Relaxed crystal structures

Ba2Ge2Te5 (Pna21), relaxed in r2SCAN+rVV10:
{"group": "Pna2_1", "cell": {"a": 13.426, "b": 9.211, "c": 9.993}, "sites": [["Ba", "4a", 0.1658, 0.1044, 0], ["Ba", "4a", 0.181, 0.0613, 0.4829], ["Ge", "4a", 0.0223, 0.3213, 0.6901], ["Ge", "4a", 0.0634, 0.5246, 0.3563], ["Te", "4a", 0.0044, 0.9545, 0.2382], ["Te", "4a", 0.0551, 0.6774, 0.9483], ["Te", "4a", 0.0811, 0.7013, 0.5549], ["Te", "4a", 0.2116, 0.3766, 0.2624], ["Te", "4a", 0.2151, 0.3441, 0.7178]]}

TaIrGe (F-43m), relaxed in r2SCAN+rVV10:
{"group": "F-43m", "cell": {"a": 5.968}, "sites": [["Ta", "4b", 0.5, 0.5, 0.5], ["Ir", "4c", 0.25, 0.25, 0.25], ["Ge", "4a", 0, 0, 0]]}

NbRhGe (F-43m), relaxed in r2SCAN+rVV10:
{"group": "F-43m", "cell": {"a": 5.924}, "sites": [["Nb", "4b", 0.5, 0.5, 0.5], ["Rh", "4c", 0.25, 0.25, 0.25], ["Ge", "4a", 0, 0, 0]]}

NbRhGe (F-43m), relaxed in HSEsol:
{"group": "F-43m", "cell": {"a": 5.874}, "sites": [["Nb", "4b", 0.5, 0.5, 0.5], ["Rh", "4c", 0.25, 0.25, 0.25], ["Ge", "4a", 0, 0, 0]]}

TiNiGe (F-43m), relaxed in r2SCAN+rVV10:
{"group": "F-43m", "cell": {"a": 5.604}, "sites": [["Ti", "4b", 0.5, 0.5, 0.5], ["Ni", "4c", 0.25, 0.25, 0.25], ["Ge", "4a", 0, 0, 0]]}

VRhGe (F-43m), relaxed in r2SCAN+rVV10:
{"group": "F-43m", "cell": {"a": 5.74}, "sites": [["V", "4b", 0.5, 0.5, 0.5], ["Rh", "4c", 0.25, 0.25, 0.25], ["Ge", "4a", 0, 0, 0]]}

TaRhGe (F-43m), relaxed in r2SCAN+rVV10:
{"group": "F-43m", "cell": {"a": 5.919}, "sites": [["Ta", "4b", 0.5, 0.5, 0.5], ["Rh", "4c", 0.25, 0.25, 0.25], ["Ge", "4a", 0, 0, 0]]}

MoRuGe (F-43m), relaxed in r2SCAN+rVV10:
{"group": "F-43m", "cell": {"a": 5.836}, "sites": [["Mo", "4b", 0.5, 0.5, 0.5], ["Ru", "4c", 0.25, 0.25, 0.25], ["Ge", "4a", 0, 0, 0]]}

NbRhGe (Pnma), relaxed in r2SCAN+rVV10:
{"group": "Pnma", "cell": {"a": 6.451, "b": 3.828, "c": 7.418}, "sites": [["Nb", "4c", 0.0276, 0.25, 0.1785], ["Rh", "4c", 0.1431, 0.25, 0.5619], ["Ge", "4c", 0.2608, 0.25, 0.876]]}

NbRhGe (P-62m), relaxed in r2SCAN+rVV10:
{"group": "P-62m", "cell": {"a": 6.521, "c": 3.743}, "sites": [["Nb", "3g", 0.5856, 0, 0.5], ["Rh", "3f", 0.2558, 0, 0], ["Ge", "2c", "1/3", "2/3", 0], ["Ge", "1b", 0, 0, 0.5]]}
